Relaxed crystal structures

NaTiO(AsO4) (P21/c), relaxed in r2SCAN:
{"group": "P2_1/c", "cell": {"a": 6.717, "b": 8.779, "c": 7.191, "beta": 114.54}, "sites": [["Na", "4e", 0.2473, 0.075, 0.2367], ["Ti", "4e", 0.2525, 0.7434, 0.983], ["As", "4e", 0.2494, 0.0678, 0.7485], ["O", "4e", 0.0562, 0.1827, 0.5812], ["O", "4e", 0.1507, 0.5408, 0.3858], ["O", "4e", 0.2503, 0.6856, 0.7511], ["O", "4e", 0.3562, 0.5381, 0.1162], ["O", "4e", 0.4354, 0.1878, 0.9129]]}

NaVO(AsO4) (P21/c), relaxed in r2SCAN:
{"group": "P2_1/c", "cell": {"a": 6.66, "b": 8.714, "c": 7.168, "beta": 114.9}, "sites": [["Na", "4e", 0.2405, 0.0811, 0.2243], ["V", "4e", 0.2567, 0.7383, 0.9748], ["As", "4e", 0.2487, 0.0639, 0.7472], ["O", "4e", 0.0505, 0.176, 0.5748], ["O", "4e", 0.1503, 0.5452, 0.3864], ["O", "4e", 0.2471, 0.6861, 0.7507], ["O", "4e", 0.369, 0.5433, 0.1255], ["O", "4e", 0.4313, 0.1911, 0.907]]}

CrAsO4 (Pnma), relaxed in r2SCAN:
{"group": "Pnma", "cell": {"a": 8.994, "b": 6.252, "c": 4.78}, "sites": [["Cr", "4a", 0, 0, 0], ["As", "4c", 0.1806, 0.25, 0.4775], ["O", "4c", 0.1142, 0.25, 0.8164], ["O", "4c", 0.3705, 0.25, 0.4117], ["O", "8d", 0.125, 0.0238, 0.3262]]}

CaFeO(AsO4) (C2/c), relaxed in r2SCAN:
{"group": "C2/c", "cell": {"a": 6.726, "b": 8.972, "c": 6.93, "beta": 112.27}, "sites": [["Ca", "4e", 0, 0.3229, 0.25], ["Fe", "4a", 0, 0, 0], ["As", "4e", 0, 0.6752, 0.25], ["O", "4e", 0, 0.0709, 0.25], ["O", "8f", 0.1131, 0.218, 0.6172], ["O", "8f", 0.1759, 0.4391, 0.9281]]}

CaFeO(AsO4) (C2/c), relaxed in HSE06:
{"group": "C2/c", "cell": {"a": 6.761, "b": 8.967, "c": 6.971, "beta": 112.43}, "sites": [["Ca", "4e", 0, 0.321, 0.25], ["Fe", "4a", 0, 0, 0], ["As", "4e", 0, 0.6749, 0.25], ["O", "4e", 0, 0.0703, 0.25], ["O", "8f", 0.1102, 0.2184, 0.6171], ["O", "8f", 0.1761, 0.4396, 0.9237]]}

NaTcO(AsO4) (C2/c), relaxed in r2SCAN:
{"group": "C2/c", "cell": {"a": 6.751, "b": 8.809, "c": 7.273, "beta": 114.87}, "sites": [["Na", "4e", 0, 0.3256, 0.25], ["Tc", "4a", 0, 0, 0], ["As", "4e", 0, 0.684, 0.25], ["O", "4e", 0, 0.0646, 0.25], ["O", "8f", 0.1104, 0.211, 0.6208], ["O", "8f", 0.1844, 0.4337, 0.921]]}

Ba3Tc3As2O12 (P31m), relaxed in r2SCAN:
{"group": "P31m", "cell": {"a": 9.138, "c": 3.996}, "sites": [["Ba", "3c", 0.6292, 0, 0.56], ["Tc", "3c", 0.2354, 0, 0.0114], ["As", "2b", "1/3", "2/3", 0.1622], ["O", "3c", 0.8126, 0, 0.0287], ["O", "3c", 0.2444, 0, 0.5036], ["O", "6d", 0.4896, 0.179, 0.9456]]}

KTcO(AsO4) (C2/c), relaxed in r2SCAN:
{"group": "C2/c", "cell": {"a": 6.977, "b": 9.167, "c": 7.378, "beta": 115.75}, "sites": [["K", "4e", 0, 0.3307, 0.25], ["Tc", "4a", 0, 0, 0], ["As", "4e", 0, 0.6915, 0.25], ["O", "4e", 0, 0.0502, 0.25], ["O", "8f", 0.094, 0.2073, 0.6131], ["O", "8f", 0.1926, 0.4202, 0.9127]]}

CuAs2O4 (P42/mbc), relaxed in r2SCAN:
{"group": "P4_2/mbc", "cell": {"a": 8.683, "c": 5.543}, "sites": [["Cu", "4d", 0, 0.5, 0.25], ["As", "8h", 0.2034, 0.1587, 0], ["O", "8h", 0.0961, 0.6222, 0], ["O", "8g", 0.7046, 0.2046, 0.25]]}

KTcO(AsO4) (C2/c), relaxed in HSE06:
{"group": "C2/c", "cell": {"a": 6.992, "b": 9.158, "c": 7.388, "beta": 115.92}, "sites": [["K", "4e", 0, 0.3297, 0.25], ["Tc", "4a", 0, 0, 0], ["As", "4e", 0, 0.6915, 0.25], ["O", "4e", 0, 0.0504, 0.25], ["O", "8f", 0.0908, 0.2065, 0.6129], ["O", "8f", 0.1935, 0.4203, 0.9082]]}

KTcO(AsO4) (P-1), relaxed in r2SCAN:
{"group": "P-1", "cell": {"a": 5.819, "b": 5.604, "c": 7.358, "alpha": 101.41, "beta": 108.95, "gamma": 105.56}, "sites": [["K", "2i", 0.6755, 0.3442, 0.1971], ["Tc", "1a", 0, 0, 0], ["Tc", "1b", 0, 0, 0.5], ["As", "2i", 0.3186, 0.6954, 0.2826], ["O", "2i", 0.908, 0.0079, 0.2276], ["O", "2i", 0.861, 0.2936, 0.5763], ["O", "2i", 0.6858, 0.0886, 0.85], ["O", "2i", 0.7893, 0.6021, 0.892], ["O", "2i", 0.3698, 0.2514, 0.5669]]}

RuO(AsO4) (P4/n), relaxed in r2SCAN:
{"group": "P4/n", "origin": 2, "cell": {"a": 6.454, "c": 3.759}, "sites": [["Ru", "2c", 0.25, 0.25, 0.2832], ["As", "2b", 0.25, 0.75, 0.5], ["O", "2c", 0.25, 0.25, 0.7655], ["O", "8g", 0.5445, 0.3253, 0.2505]]}

NiAs2O4 (P42/mbc), relaxed in r2SCAN:
{"group": "P4_2/mbc", "cell": {"a": 8.24, "c": 5.63}, "sites": [["Ni", "4d", 0, 0.5, 0.25], ["As", "8h", 0.1841, 0.1707, 0], ["O", "8h", 0.108, 0.6368, 0], ["O", "8g", 0.6816, 0.1816, 0.25]]}

NaTcO(AsO4) (Pna21), relaxed in r2SCAN:
{"group": "Pna2_1", "cell": {"a": 12.964, "b": 6.437, "c": 10.82}, "sites": [["Na", "4a", 0.328, 0.7996, 0.67], ["Na", "4a", 0.0845, 0.6963, 0.8436], ["Tc", "4a", 0.378, 0.5329, 0.926], ["Tc", "4a", 0.2254, 0.2758, 0.6996], ["As", "4a", 0.4798, 0.3194, 0.6698], ["As", "4a", 0.1871, 0.5367, 0.4363], ["O", "4a", 0.4707, 0.5305, 0.763], ["O", "4a", 0.4855, 0.4016, 0.5216], ["O", "4a", 0.3725, 0.1703, 0.6808], ["O", "4a", 0.5739, 0.1491, 0.7139], ["O", "4a", 0.2411, 0.9876, 0.3232], ["O", "4a", 0.1941, 0.0726, 0.5746], ["O", "4a", 0.1132, 0.3388, 0.3851], ["O", "4a", 0.1004, 0.7297, 0.451], ["O", "4a", 0.2852, 0.5538, 0.3322], ["O", "4a", 0.2471, 0.507, 0.5739]]}

NaTcO(AsO4) (Pnma), relaxed in r2SCAN:
{"group": "Pnma", "cell": {"a": 7.448, "b": 6.705, "c": 8.107}, "sites": [["Na", "4a", 0, 0, 0], ["Tc", "4c", 0.3556, 0.25, 0.2268], ["As", "4c", 0.6183, 0.25, 0.8899], ["O", "4c", 0.0999, 0.25, 0.1889], ["O", "4c", 0.2964, 0.25, 0.4804], ["O", "4c", 0.4173, 0.25, 0.9885], ["O", "8d", 0.3662, 0.5545, 0.2399]]}
